Relaxed structures from a DFT study of interstitial H at the (211) twin boundary in C11b WSi2

They can include metastable forms and reference structures, such as a clean host or a free molecule. Learned potentials proposed many of the starting structures, and made any amorphous part.

A periodic cell (HSi108W54), relaxed in r2SCAN with the first 27 atoms held:
163
Lattice="9.3358 3.9674 0 -2.8725 7.9348 0 0 0 25.8618" pbc="T T T"
W 0.801 2.884 0
Si 3.208 4.11 0
Si 0.976 5.38 0
Si 8.158 5.38 0
W 2.955 6.852 0
Si -1.82 8.077 0
Si 5.362 8.077 0
Si 3.13 9.347 0
W 5.109 10.819 0
Si 2.856 1.69 1.214
Si 5.011 5.657 1.214
Si 7.165 9.625 1.214
W 5.042 3.079 1.57
W 0.015 7.047 1.57
W 7.197 7.046 1.57
Si 0.013 4.447 1.991
Si 7.195 4.447 1.991
Si 2.168 8.414 1.991
Si 0.013 4.447 23.871
Si 7.195 4.447 23.871
Si 2.168 8.414 23.871
W 5.042 3.079 24.292
W 0.015 7.047 24.292
W 7.197 7.046 24.292
Si 2.856 1.69 24.648
Si 5.011 5.657 24.648
Si 7.165 9.625 24.648
Si 0.037 1.905 2.443
Si 2.191 5.873 2.443
Si 4.345 9.84 2.442
W 2.145 3.313 2.958
W 4.3 7.28 2.957
W 6.454 11.248 2.958
Si 4.287 4.709 3.423
Si -0.739 8.677 3.423
Si 6.442 8.677 3.422
Si 4.318 2.174 3.86
Si -0.709 6.142 3.86
Si 6.472 6.142 3.86
W -0.716 3.57 4.342
W 6.466 3.57 4.342
W 1.439 7.537 4.342
Si 1.434 4.984 4.838
Si 8.616 4.985 4.837
Si 3.589 8.952 4.836
Si 1.448 2.442 5.266
Si 3.602 6.409 5.265
Si 5.757 10.377 5.265
W 3.599 3.837 5.769
W -1.428 7.806 5.768
W 5.753 7.805 5.767
Si -1.434 5.237 6.231
Si 5.748 5.236 6.232
Si 0.72 9.204 6.233
Si 5.755 2.699 6.694
Si 0.726 6.667 6.693
Si 7.909 6.668 6.694
W 0.721 4.099 7.163
W 7.902 4.098 7.162
W 2.877 8.066 7.161
Si 0.717 1.528 7.661
Si 2.877 5.49 7.657
Si 5.029 9.461 7.651
Si 2.884 2.952 8.094
Si -2.141 6.921 8.09
Si 5.042 6.919 8.091
W 5.038 4.365 8.591
W 0.011 8.335 8.59
W 7.188 8.335 8.587
Si -0.003 5.758 9.067
Si 7.189 5.764 9.065
Si 2.159 9.729 9.07
Si 0.037 3.226 9.51
Si 7.216 3.228 9.5
Si 2.158 7.175 9.472
W 0.025 0.657 9.968
W 2.18 4.628 9.972
W 4.326 8.59 9.981
Si 2.13 2.065 10.489
Si 4.297 6.018 10.484
Si 6.446 10.002 10.484
Si 4.312 3.485 10.947
Si -0.716 7.459 10.941
Si 6.465 7.458 10.933
W -0.726 4.853 11.357
W 6.471 4.853 11.354
H 3.119 7.985 11.428
W 1.454 8.811 11.371
Si -0.691 2.278 11.725
Si 1.435 6.225 11.746
Si 3.65 10.252 11.734
W 1.36 1.083 12.933
Si 3.34 2.551 12.933
Si -1.684 6.524 12.929
Si 5.516 6.514 12.903
W 5.679 9.016 12.936
Si 1.107 3.817 12.951
Si 8.299 3.829 12.954
W 3.524 5.044 12.957
Si 3.368 7.737 13.344
Si -0.713 2.279 14.138
Si 1.414 6.24 14.128
Si 3.575 10.237 14.12
W -0.746 4.853 14.51
W 6.435 4.857 14.507
W 1.401 8.825 14.526
Si 4.283 3.487 14.935
Si 6.454 7.444 14.926
Si -0.743 7.453 14.932
Si 2.102 2.064 15.383
Si 4.267 6.02 15.384
Si 6.419 9.995 15.375
W 4.296 8.576 15.85
W -0.003 0.651 15.889
W 2.153 4.622 15.891
Si 0.011 3.223 16.358
Si 7.192 3.222 16.352
Si 2.151 7.181 16.374
Si -0.02 5.758 16.799
Si 7.166 5.758 16.797
Si 2.137 9.728 16.802
W 5.021 4.361 17.28
W -0.012 8.331 17.282
W 7.165 8.332 17.276
Si 2.866 2.951 17.772
Si -2.16 6.917 17.772
Si 5.021 6.919 17.768
Si 0.701 1.524 18.203
Si 2.858 5.489 18.205
Si 5.013 9.457 18.209
W 0.705 4.097 18.7
W 7.887 4.095 18.696
W 2.866 8.065 18.697
Si 5.74 2.699 19.169
Si 0.712 6.665 19.17
Si 7.894 6.665 19.168
Si -1.447 5.235 19.631
Si 5.734 5.235 19.631
Si 0.707 9.202 19.631
W 3.587 3.836 20.096
W -1.441 7.803 20.096
W 5.741 7.803 20.094
Si 1.437 2.44 20.596
Si 3.593 6.407 20.597
Si 5.746 10.375 20.596
Si 1.425 4.983 21.024
Si 8.607 4.982 21.023
Si 3.58 8.95 21.025
W -0.723 3.568 21.52
W 6.458 3.568 21.521
W 1.432 7.536 21.52
Si 4.311 2.173 22.003
Si -0.716 6.141 22.002
Si 6.466 6.141 22.003
Si 4.282 4.708 22.44
Si -0.745 8.676 22.439
Si 6.436 8.676 22.439
W 2.14 3.312 22.905
W 4.295 7.279 22.905
W 6.449 11.246 22.904
Si 0.033 1.904 23.417
Si 2.187 5.872 23.417
Si 4.342 9.839 23.418

A periodic cell (HSi108W54), relaxed in r2SCAN with the first 27 atoms held:
163
Lattice="9.3358 3.9674 0 -2.8725 7.9348 0 0 0 25.8618" pbc="T T T"
W 0.801 2.884 0
Si 3.208 4.11 0
Si 0.976 5.38 0
Si 8.158 5.38 0
W 2.955 6.852 0
Si -1.82 8.077 0
Si 5.362 8.077 0
Si 3.13 9.347 0
W 5.109 10.819 0
Si 2.856 1.69 1.214
Si 5.011 5.657 1.214
Si 7.165 9.625 1.214
W 5.042 3.079 1.57
W 0.015 7.047 1.57
W 7.197 7.046 1.57
Si 0.013 4.447 1.991
Si 7.195 4.447 1.991
Si 2.168 8.414 1.991
Si 0.013 4.447 23.871
Si 7.195 4.447 23.871
Si 2.168 8.414 23.871
W 5.042 3.079 24.292
W 0.015 7.047 24.292
W 7.197 7.046 24.292
Si 2.856 1.69 24.648
Si 5.011 5.657 24.648
Si 7.165 9.625 24.648
Si 0.035 1.905 2.444
Si 2.189 5.872 2.443
Si 4.344 9.84 2.443
W 2.143 3.313 2.958
W 4.297 7.28 2.957
W 6.451 11.247 2.958
Si 4.285 4.709 3.421
Si -0.742 8.676 3.422
Si 6.439 8.676 3.422
Si 4.315 2.174 3.859
Si -0.713 6.141 3.86
Si 6.469 6.141 3.86
W -0.719 3.569 4.341
W 6.462 3.569 4.341
W 1.435 7.536 4.341
Si 1.43 4.983 4.837
Si 8.611 4.983 4.838
Si 3.585 8.951 4.837
Si 1.442 2.44 5.264
Si 3.598 6.408 5.264
Si 5.751 10.375 5.265
W 3.593 3.837 5.766
W -1.434 7.804 5.766
W 5.747 7.804 5.767
Si -1.441 5.235 6.23
Si 5.741 5.236 6.23
Si 0.714 9.202 6.227
Si 5.749 2.7 6.691
Si 0.721 6.666 6.691
Si 7.902 6.666 6.694
W 0.714 4.097 7.162
W 7.895 4.098 7.163
W 2.869 8.064 7.162
Si 0.71 1.525 7.66
Si 2.866 5.493 7.659
Si 5.018 9.461 7.661
Si 2.877 2.95 8.084
Si -2.152 6.917 8.086
Si 5.031 6.919 8.089
W 5.026 4.364 8.587
W 0.004 8.332 8.584
W 7.181 8.333 8.587
Si 2.153 9.728 9.048
Si -0.002 5.755 9.056
Si 7.173 5.761 9.065
Si 0.019 3.223 9.508
Si 7.203 3.225 9.508
Si 2.176 7.193 9.504
W 0.01 0.655 9.973
W 2.168 4.618 9.967
W 4.313 8.591 9.974
Si 2.116 2.06 10.478
Si 4.276 6.033 10.484
Si 6.419 9.993 10.485
Si 4.302 3.49 10.927
Si -0.752 7.431 10.895
Si 6.453 7.453 10.935
W -0.732 4.857 11.353
W 6.444 4.855 11.354
W 1.401 8.813 11.371
Si -0.711 2.279 11.732
Si 1.459 6.222 11.713
Si 3.596 10.215 11.729
W 1.391 1.075 12.931
Si 3.332 2.611 12.931
Si 1.089 3.822 12.931
Si 8.282 3.826 12.932
W 3.513 5.066 12.931
Si -1.697 6.52 12.931
Si 5.503 6.522 12.931
Si 3.285 7.802 12.931
H 0.467 8.166 12.931
W 5.67 9.014 12.931
Si -0.712 2.28 14.13
Si 1.458 6.222 14.148
Si 3.595 10.215 14.133
W -0.733 4.858 14.508
W 6.443 4.855 14.508
W 1.4 8.813 14.491
Si 4.301 3.49 14.934
Si 6.452 7.453 14.927
Si -0.753 7.431 14.966
Si 2.115 2.06 15.384
Si 4.275 6.033 15.378
Si 6.418 9.993 15.377
W 0.009 0.655 15.889
W 2.167 4.618 15.894
W 4.311 8.591 15.887
Si 0.018 3.223 16.354
Si 7.202 3.225 16.354
Si 2.175 7.193 16.358
Si -0.003 5.755 16.805
Si 7.172 5.761 16.797
Si 2.152 9.728 16.814
W 5.025 4.364 17.275
W 0.003 8.333 17.277
W 7.18 8.333 17.275
Si 2.876 2.95 17.777
Si -2.153 6.917 17.775
Si 5.03 6.919 17.773
Si 0.709 1.525 18.201
Si 2.865 5.493 18.203
Si 5.018 9.46 18.201
W 0.714 4.097 18.701
W 7.895 4.098 18.699
W 2.868 8.065 18.7
Si 5.748 2.7 19.171
Si 0.72 6.666 19.171
Si 7.901 6.667 19.168
Si -1.441 5.235 19.632
Si 5.741 5.236 19.632
Si 0.714 9.202 19.634
W 3.593 3.837 20.096
W -1.434 7.804 20.095
W 5.747 7.804 20.095
Si 1.442 2.44 20.597
Si 3.597 6.408 20.598
Si 5.751 10.376 20.596
Si 1.43 4.983 21.025
Si 8.611 4.984 21.024
Si 3.584 8.951 21.025
W -0.719 3.569 21.521
W 6.462 3.569 21.521
W 1.435 7.536 21.521
Si 4.314 2.174 22.003
Si -0.713 6.141 22.003
Si 6.469 6.141 22.002
Si 4.285 4.709 22.44
Si -0.742 8.676 22.44
Si 6.439 8.676 22.44
W 2.143 3.313 22.905
W 4.298 7.28 22.905
W 6.452 11.247 22.904
Si 0.035 1.905 23.418
Si 2.189 5.872 23.419
Si 4.344 9.84 23.418

A periodic cell (HSi108W54), relaxed in r2SCAN with the first 27 atoms held:
163
Lattice="9.3358 3.9674 0 -2.8725 7.9348 0 0 0 25.8618" pbc="T T T"
W 0.801 2.884 0
Si 3.208 4.11 0
Si 0.976 5.38 0
Si 8.158 5.38 0
W 2.955 6.852 0
Si -1.82 8.077 0
Si 5.362 8.077 0
Si 3.13 9.347 0
W 5.109 10.819 0
Si 2.856 1.69 1.214
Si 5.011 5.657 1.214
Si 7.165 9.625 1.214
W 5.042 3.079 1.57
W 0.015 7.047 1.57
W 7.197 7.046 1.57
Si 0.013 4.447 1.991
Si 7.195 4.447 1.991
Si 2.168 8.414 1.991
Si 0.013 4.447 23.871
Si 7.195 4.447 23.871
Si 2.168 8.414 23.871
W 5.042 3.079 24.292
W 0.015 7.047 24.292
W 7.197 7.046 24.292
Si 2.856 1.69 24.648
Si 5.011 5.657 24.648
Si 7.165 9.625 24.648
Si 0.033 1.904 2.444
Si 2.187 5.872 2.444
Si 4.342 9.839 2.445
W 2.14 3.312 2.958
W 4.295 7.279 2.958
W 6.449 11.246 2.958
Si 4.282 4.708 3.422
Si -0.745 8.675 3.422
Si 6.437 8.675 3.422
Si 4.312 2.173 3.859
Si -0.715 6.141 3.86
Si 6.466 6.14 3.86
W -0.723 3.568 4.342
W 6.458 3.568 4.342
W 1.432 7.535 4.342
Si 1.426 4.982 4.837
Si 8.607 4.982 4.837
Si 3.58 8.949 4.839
Si 1.438 2.439 5.264
Si 3.592 6.407 5.266
Si 5.746 10.374 5.265
W 3.587 3.835 5.768
W -1.44 7.803 5.766
W 5.741 7.803 5.766
Si -1.447 5.234 6.23
Si 5.735 5.234 6.231
Si 0.708 9.202 6.23
Si 5.741 2.697 6.694
Si 0.714 6.665 6.693
Si 7.895 6.664 6.692
W 0.712 4.097 7.165
W 7.887 4.096 7.162
W 2.861 8.061 7.166
Si 0.704 1.521 7.657
Si 2.86 5.489 7.653
Si 5.011 9.459 7.659
Si 2.868 2.951 8.094
Si -2.159 6.917 8.089
Si 5.022 6.916 8.09
W 5.012 4.364 8.586
W -0.005 8.327 8.582
W 7.17 8.33 8.58
Si -0.016 5.759 9.059
Si 7.163 5.756 9.062
Si 2.14 9.724 9.064
Si -0.002 3.212 9.488
Si 7.193 3.222 9.505
Si 2.166 7.189 9.51
W 0 0.654 9.97
W 2.143 4.607 10.012
W 4.307 8.585 9.972
Si 2.114 2.051 10.478
Si 4.266 6.026 10.486
Si 6.412 9.998 10.479
Si 4.301 3.475 10.936
Si -0.743 7.453 10.927
Si 6.44 7.452 10.93
W -0.752 4.857 11.336
W 6.437 4.852 11.352
W 1.409 8.823 11.355
Si -0.739 2.272 11.734
Si 1.422 6.268 11.742
Si 3.597 10.212 11.723
Si 1.214 3.768 12.517
W 1.37 1.075 12.905
Si 8.288 3.816 12.912
W 3.524 5.047 12.925
Si -1.687 6.517 12.928
Si 5.497 6.522 12.932
Si 3.272 7.795 12.91
W 5.669 9.016 12.928
Si 3.362 2.545 12.958
Si -0.721 2.256 14.116
Si 1.494 6.283 14.128
Si 3.617 10.212 14.137
H 0.963 4.018 14.426
W -0.702 4.842 14.49
W 6.453 4.852 14.505
W 1.442 8.819 14.508
Si 4.309 3.49 14.929
Si -0.716 7.45 14.915
Si 6.464 7.458 14.922
Si 2.142 2.049 15.378
Si 4.29 6.033 15.378
Si 6.437 9.999 15.373
W 0.024 0.659 15.889
W 2.17 4.622 15.88
W 4.332 8.59 15.893
Si 0.003 3.206 16.389
Si 7.216 3.224 16.352
Si 2.188 7.194 16.362
Si 0.003 5.76 16.791
Si 7.177 5.757 16.795
Si 2.161 9.73 16.797
W 5.032 4.366 17.275
W 0.009 8.331 17.271
W 7.191 8.334 17.271
Si 2.886 2.95 17.771
Si -2.144 6.918 17.768
Si 5.039 6.92 17.772
Si 0.721 1.521 18.205
Si 2.873 5.492 18.21
Si 5.025 9.462 18.201
W 0.722 4.098 18.701
W 7.901 4.098 18.699
W 2.874 8.065 18.7
Si 5.754 2.7 19.168
Si 0.727 6.666 19.168
Si 7.907 6.666 19.169
Si -1.435 5.236 19.629
Si 5.746 5.236 19.631
Si 0.72 9.203 19.63
W 3.598 3.836 20.095
W -1.428 7.804 20.092
W 5.753 7.805 20.094
Si 1.447 2.441 20.597
Si 3.602 6.409 20.597
Si 5.756 10.376 20.595
Si 1.434 4.984 21.026
Si 8.615 4.984 21.024
Si 3.589 8.952 21.025
W -0.716 3.569 21.52
W 6.466 3.569 21.521
W 1.439 7.537 21.52
Si 4.317 2.174 22.002
Si -0.709 6.141 22.002
Si 6.472 6.141 22.002
Si 4.287 4.709 22.439
Si -0.739 8.676 22.439
Si 6.442 8.677 22.439
W 2.145 3.313 22.904
W 4.3 7.28 22.904
W 6.454 11.248 22.904
Si 0.037 1.905 23.418
Si 2.191 5.872 23.419
Si 4.345 9.84 23.418

A periodic cell (HSi108W54), relaxed in r2SCAN with the first 27 atoms held:
163
Lattice="9.3358 3.9674 0 -2.8725 7.9348 0 0 0 25.8618" pbc="T T T"
W 0.801 2.884 0
Si 3.208 4.11 0
Si 0.976 5.38 0
Si 8.158 5.38 0
W 2.955 6.852 0
Si -1.82 8.077 0
Si 5.362 8.077 0
Si 3.13 9.347 0
W 5.109 10.819 0
Si 2.856 1.69 1.214
Si 5.011 5.657 1.214
Si 7.165 9.625 1.214
W 5.042 3.079 1.57
W 0.015 7.047 1.57
W 7.197 7.046 1.57
Si 0.013 4.447 1.991
Si 7.195 4.447 1.991
Si 2.168 8.414 1.991
Si 0.013 4.447 23.871
Si 7.195 4.447 23.871
Si 2.168 8.414 23.871
W 5.042 3.079 24.292
W 0.015 7.047 24.292
W 7.197 7.046 24.292
Si 2.856 1.69 24.648
Si 5.011 5.657 24.648
Si 7.165 9.625 24.648
Si 0.04 1.906 2.444
Si 2.194 5.873 2.442
Si 4.349 9.841 2.442
W 2.149 3.315 2.958
W 4.304 7.282 2.956
W 6.459 11.25 2.958
Si 4.293 4.71 3.422
Si -0.735 8.678 3.424
Si 6.447 8.679 3.423
Si 4.324 2.175 3.859
Si -0.704 6.144 3.862
Si 6.479 6.144 3.86
W -0.708 3.572 4.343
W 6.473 3.571 4.34
W 1.446 7.538 4.341
Si 1.442 4.986 4.838
Si 8.624 4.987 4.839
Si 3.598 8.954 4.836
Si 1.456 2.444 5.267
Si 3.612 6.412 5.261
Si 5.766 10.379 5.266
W 3.61 3.839 5.766
W -1.419 7.808 5.769
W 5.764 7.808 5.768
Si -1.423 5.239 6.235
Si 5.761 5.239 6.229
Si 0.73 9.206 6.231
Si 5.768 2.703 6.691
Si 0.737 6.671 6.696
Si 7.921 6.67 6.697
W 0.737 4.104 7.169
W 7.914 4.101 7.162
W 2.889 8.069 7.16
Si 2.899 5.501 7.636
Si 0.729 1.531 7.665
Si 5.042 9.464 7.661
Si 2.897 2.957 8.089
Si -2.131 6.923 8.093
Si 5.056 6.924 8.089
W 5.051 4.371 8.583
W 0.025 8.336 8.589
W 7.208 8.337 8.594
Si 0.012 5.767 9.067
Si 7.199 5.765 9.068
Si 2.176 9.73 9.053
Si 0.042 3.23 9.518
Si 7.233 3.226 9.507
Si 2.207 7.199 9.504
W 0.033 0.658 9.971
W 2.185 4.633 9.973
W 4.345 8.59 9.967
Si 2.137 2.057 10.47
Si 4.305 6.035 10.479
Si 6.457 9.997 10.491
Si 4.375 3.467 10.919
Si -0.719 7.461 10.944
Si 6.478 7.455 10.945
W 1.446 8.832 11.346
W -0.703 4.859 11.378
W 6.477 4.854 11.358
Si -0.675 2.281 11.731
H 2.299 4.201 11.742
Si 1.429 6.292 11.726
Si 3.643 10.209 11.723
W 1.355 1.086 12.946
Si 3.36 2.529 12.926
W 3.524 5.03 12.917
Si -1.703 6.523 12.932
Si 5.49 6.518 12.921
Si 3.258 7.791 12.945
W 5.661 9.011 12.937
Si 8.277 3.817 12.956
Si 1.022 3.745 13.157
Si 1.401 6.238 14.107
Si 3.576 10.202 14.143
Si -0.781 2.255 14.155
W -0.795 4.85 14.534
W 6.413 4.844 14.51
W 1.395 8.808 14.506
Si 4.272 3.473 14.935
Si -0.761 7.447 14.938
Si 6.41 7.446 14.938
Si 2.093 2.05 15.382
Si 4.244 6.02 15.379
Si 6.391 9.994 15.393
W -0.018 0.648 15.894
W 2.127 4.608 15.864
W 4.289 8.58 15.892
Si -0.015 3.213 16.371
Si 7.175 3.217 16.361
Si 2.148 7.178 16.351
Si -0.034 5.754 16.802
Si 7.145 5.752 16.804
Si 2.122 9.717 16.798
W 4.997 4.357 17.276
W -0.023 8.325 17.279
W 7.151 8.324 17.288
Si 2.852 2.945 17.771
Si -2.174 6.912 17.778
Si 5.006 6.91 17.777
Si 0.69 1.518 18.206
Si 2.842 5.484 18.201
Si 4.996 9.454 18.205
W 0.697 4.093 18.7
W 7.874 4.092 18.702
W 2.847 8.057 18.698
Si 5.728 2.693 19.169
Si 0.702 6.661 19.17
Si 7.882 6.661 19.172
Si -1.458 5.23 19.634
Si 5.723 5.23 19.633
Si 0.697 9.198 19.632
W 3.577 3.832 20.095
W -1.45 7.8 20.097
W 5.73 7.799 20.099
Si 1.429 2.436 20.598
Si 3.582 6.403 20.596
Si 5.737 10.371 20.598
Si 1.417 4.98 21.025
Si 8.599 4.979 21.025
Si 3.571 8.946 21.024
W -0.729 3.566 21.521
W 6.451 3.565 21.521
W 1.425 7.533 21.521
Si 4.306 2.171 22.003
Si -0.721 6.139 22.003
Si 6.46 6.138 22.003
Si 4.277 4.706 22.44
Si -0.75 8.674 22.441
Si 6.431 8.674 22.441
W 2.136 3.31 22.904
W 4.29 7.277 22.904
W 6.445 11.245 22.905
Si 0.03 1.903 23.417
Si 2.184 5.87 23.417
Si 4.339 9.838 23.417

A periodic cell (HSi108W54), relaxed in r2SCAN with the first 27 atoms held:
163
Lattice="9.3358 3.9674 0 -2.8725 7.9348 0 0 0 25.8618" pbc="T T T"
W 0.801 2.884 0
Si 3.208 4.11 0
Si 0.976 5.38 0
Si 8.158 5.38 0
W 2.955 6.852 0
Si -1.82 8.077 0
Si 5.362 8.077 0
Si 3.13 9.347 0
W 5.109 10.819 0
Si 2.856 1.69 1.214
Si 5.011 5.657 1.214
Si 7.165 9.625 1.214
W 5.042 3.079 1.57
W 0.015 7.047 1.57
W 7.197 7.046 1.57
Si 0.013 4.447 1.991
Si 7.195 4.447 1.991
Si 2.168 8.414 1.991
Si 0.013 4.447 23.871
Si 7.195 4.447 23.871
Si 2.168 8.414 23.871
W 5.042 3.079 24.292
W 0.015 7.047 24.292
W 7.197 7.046 24.292
Si 2.856 1.69 24.648
Si 5.011 5.657 24.648
Si 7.165 9.625 24.648
Si 0.035 1.905 2.444
Si 2.189 5.872 2.444
Si 4.344 9.84 2.443
W 2.143 3.312 2.958
W 4.298 7.28 2.958
W 6.452 11.247 2.958
Si 4.285 4.708 3.422
Si -0.742 8.676 3.422
Si 6.44 8.676 3.422
Si 4.315 2.173 3.86
Si -0.712 6.141 3.861
Si 6.47 6.141 3.86
W -0.719 3.568 4.342
W 6.463 3.569 4.341
W 1.435 7.536 4.342
Si 1.43 4.982 4.839
Si 8.612 4.983 4.839
Si 3.585 8.951 4.836
Si 1.443 2.44 5.266
Si 3.598 6.407 5.265
Si 5.752 10.375 5.266
W 3.594 3.836 5.766
W -1.434 7.804 5.768
W 5.748 7.804 5.768
Si -1.44 5.235 6.232
Si 5.742 5.235 6.231
Si 0.715 9.202 6.231
Si 5.749 2.698 6.692
Si 0.721 6.665 6.693
Si 7.903 6.665 6.694
W 0.714 4.096 7.164
W 7.896 4.097 7.163
W 2.87 8.064 7.16
Si 0.71 1.524 7.663
Si 2.866 5.49 7.658
Si 5.019 9.46 7.66
Si 2.877 2.949 8.087
Si -2.149 6.918 8.089
Si 5.033 6.917 8.088
W 5.027 4.364 8.585
W 0.001 8.331 8.587
W 7.184 8.332 8.59
Si -0.004 5.759 9.066
Si 7.174 5.758 9.066
Si 2.15 9.727 9.062
Si 0.019 3.222 9.509
Si 7.202 3.223 9.505
Si 2.177 7.193 9.489
W 0.01 0.652 9.977
W 2.161 4.619 9.971
W 4.32 8.586 9.971
Si 2.12 2.059 10.483
Si 4.273 6.026 10.478
Si 6.422 9.993 10.473
Si 4.293 3.481 10.93
Si 6.446 7.446 10.938
Si -0.733 7.452 10.933
W 6.437 4.849 11.354
W -0.738 4.857 11.366
W 1.424 8.817 11.351
Si -0.72 2.274 11.731
Si 1.513 6.27 11.705
Si 3.597 10.21 11.719
W 1.367 1.077 12.931
Si 3.36 2.54 12.931
Si 1.131 3.74 12.932
Si 8.248 3.837 12.932
W 3.502 5.04 12.931
H 0.001 5.7 12.932
Si 5.484 6.511 12.931
Si -1.791 6.554 12.93
Si 3.266 7.802 12.932
W 5.654 9.002 12.931
Si -0.722 2.274 14.131
Si 3.596 10.21 14.143
Si 1.512 6.27 14.157
W 6.435 4.849 14.508
W -0.74 4.858 14.496
W 1.422 8.817 14.511
Si 4.292 3.481 14.932
Si 6.445 7.446 14.924
Si -0.735 7.452 14.928
Si 2.118 2.059 15.379
Si 4.271 6.026 15.384
Si 6.421 9.993 15.39
W 0.009 0.652 15.885
W 2.16 4.619 15.89
W 4.319 8.587 15.89
Si 0.018 3.222 16.353
Si 7.201 3.223 16.357
Si 2.176 7.193 16.373
Si -0.005 5.76 16.796
Si 7.173 5.758 16.796
Si 2.149 9.728 16.799
W 5.025 4.364 17.277
W -0.001 8.331 17.274
W 7.183 8.332 17.271
Si 2.876 2.949 17.775
Si -2.15 6.918 17.773
Si 5.032 6.917 17.774
Si 0.709 1.524 18.199
Si 2.865 5.49 18.204
Si 5.018 9.46 18.202
W 0.713 4.096 18.698
W 7.895 4.097 18.699
W 2.869 8.064 18.702
Si 5.748 2.698 19.169
Si 0.72 6.665 19.169
Si 7.902 6.666 19.168
Si -1.44 5.235 19.63
Si 5.741 5.234 19.631
Si 0.714 9.202 19.631
W 3.593 3.836 20.095
W -1.434 7.804 20.094
W 5.748 7.804 20.094
Si 1.442 2.44 20.595
Si 3.597 6.407 20.597
Si 5.752 10.375 20.596
Si 1.43 4.983 21.023
Si 8.611 4.983 21.023
Si 3.585 8.951 21.025
W -0.719 3.569 21.52
W 6.462 3.569 21.521
W 1.435 7.536 21.521
Si 4.314 2.173 22.002
Si -0.713 6.141 22.002
Si 6.469 6.141 22.002
Si 4.285 4.708 22.44
Si -0.742 8.676 22.439
Si 6.439 8.676 22.439
W 2.143 3.312 22.904
W 4.298 7.28 22.904
W 6.452 11.247 22.904
Si 0.035 1.905 23.417
Si 2.189 5.872 23.418
Si 4.344 9.84 23.418

A periodic cell (HSi108W54), relaxed in r2SCAN with the first 27 atoms held:
163
Lattice="9.3358 3.9674 0 -2.8725 7.9348 0 0 0 25.8618" pbc="T T T"
W 0.801 2.884 0
Si 3.208 4.11 0
Si 0.976 5.38 0
Si 8.158 5.38 0
W 2.955 6.852 0
Si -1.82 8.077 0
Si 5.362 8.077 0
Si 3.13 9.347 0
W 5.109 10.819 0
Si 2.856 1.69 1.214
Si 5.011 5.657 1.214
Si 7.165 9.625 1.214
W 5.042 3.079 1.57
W 0.015 7.047 1.57
W 7.197 7.046 1.57
Si 0.013 4.447 1.991
Si 7.195 4.447 1.991
Si 2.168 8.414 1.991
Si 0.013 4.447 23.871
Si 7.195 4.447 23.871
Si 2.168 8.414 23.871
W 5.042 3.079 24.292
W 0.015 7.047 24.292
W 7.197 7.046 24.292
Si 2.856 1.69 24.648
Si 5.011 5.657 24.648
Si 7.165 9.625 24.648
Si 0.035 1.904 2.444
Si 2.188 5.871 2.445
Si 4.343 9.838 2.443
W 2.142 3.311 2.958
W 4.296 7.278 2.957
W 6.451 11.246 2.957
Si 4.283 4.707 3.422
Si -0.743 8.675 3.423
Si 6.439 8.675 3.42
Si 4.313 2.171 3.861
Si -0.713 6.139 3.861
Si 6.468 6.139 3.859
W -0.72 3.567 4.341
W 6.461 3.565 4.34
W 1.433 7.533 4.342
Si 1.428 4.98 4.84
Si 8.611 4.981 4.837
Si 3.582 8.946 4.838
Si 1.442 2.437 5.267
Si 3.594 6.403 5.266
Si 5.751 10.372 5.263
W 3.591 3.832 5.767
W -1.435 7.801 5.767
W 5.746 7.801 5.76
Si -1.442 5.232 6.231
Si 5.74 5.23 6.225
Si 0.711 9.198 6.233
Si 5.747 2.69 6.688
Si 0.718 6.662 6.697
Si 7.901 6.663 6.691
W 0.714 4.093 7.167
W 7.894 4.093 7.158
W 2.864 8.057 7.164
Si 0.708 1.52 7.663
Si 2.857 5.486 7.665
Si 5.017 9.458 7.655
Si 2.873 2.945 8.093
Si -2.153 6.913 8.088
Si 5.034 6.915 8.066
W 5.026 4.354 8.574
W -0.002 8.325 8.589
W 7.178 8.326 8.581
Si -0.011 5.754 9.069
Si 7.176 5.754 9.058
Si 2.144 9.718 9.065
Si 0.015 3.219 9.509
Si 7.2 3.216 9.501
Si 2.174 7.185 9.534
W 4.321 8.588 9.95
W 0.002 0.65 9.975
W 2.159 4.611 9.991
Si 4.31 6.008 10.394
Si 2.121 2.053 10.487
Si 6.418 9.992 10.477
Si 4.302 3.473 10.933
Si 6.428 7.444 10.924
Si -0.751 7.455 10.932
W 6.439 4.845 11.349
W -0.767 4.844 11.354
W 1.406 8.829 11.369
Si -0.718 2.275 11.722
Si 1.351 6.241 11.742
Si 3.595 10.191 11.717
H 3.431 6.601 11.966
W 1.355 1.082 12.935
Si 3.326 2.564 12.94
Si 1.082 3.812 12.914
Si 8.291 3.822 12.914
W 3.53 5.076 12.91
Si -1.698 6.523 12.936
W 5.658 8.999 12.935
Si 5.562 6.506 12.953
Si 3.293 7.913 13.139
Si -0.698 2.277 14.142
Si 1.433 6.256 14.114
Si 3.612 10.254 14.148
W 6.463 4.85 14.513
W -0.737 4.856 14.505
W 1.405 8.84 14.525
Si 4.298 3.487 14.941
Si -0.731 7.454 14.93
Si 6.465 7.455 14.947
Si 2.111 2.07 15.387
Si 4.273 6.036 15.368
Si 6.431 9.999 15.381
W 0.012 0.655 15.896
W 2.167 4.632 15.882
W 4.315 8.589 15.874
Si 0.025 3.23 16.356
Si 7.212 3.224 16.369
Si 2.167 7.193 16.362
Si -0.007 5.765 16.796
Si 7.18 5.763 16.803
Si 2.149 9.733 16.805
W 5.031 4.37 17.274
W 0 8.337 17.28
W 7.181 8.336 17.279
Si 2.877 2.957 17.772
Si -2.148 6.921 17.776
Si 5.031 6.923 17.771
Si 0.711 1.53 18.203
Si 2.866 5.496 18.198
Si 5.021 9.461 18.207
W 0.715 4.102 18.698
W 7.896 4.1 18.703
W 2.871 8.068 18.699
Si 5.748 2.703 19.17
Si 0.721 6.67 19.169
Si 7.904 6.669 19.17
Si -1.438 5.238 19.633
Si 5.743 5.239 19.633
Si 0.714 9.207 19.631
W 3.594 3.84 20.094
W -1.434 7.807 20.097
W 5.748 7.806 20.095
Si 1.444 2.444 20.596
Si 3.598 6.41 20.596
Si 5.753 10.377 20.598
Si 1.431 4.986 21.024
Si 8.613 4.986 21.026
Si 3.585 8.953 21.025
W -0.718 3.571 21.521
W 6.463 3.571 21.521
W 1.436 7.538 21.52
Si 4.315 2.175 22.002
Si -0.711 6.143 22.003
Si 6.47 6.143 22.003
Si 4.285 4.71 22.439
Si -0.741 8.678 22.44
Si 6.44 8.677 22.44
W 2.144 3.314 22.904
W 4.298 7.281 22.905
W 6.452 11.248 22.905
Si 0.036 1.906 23.419
Si 2.19 5.873 23.418
Si 4.344 9.84 23.419
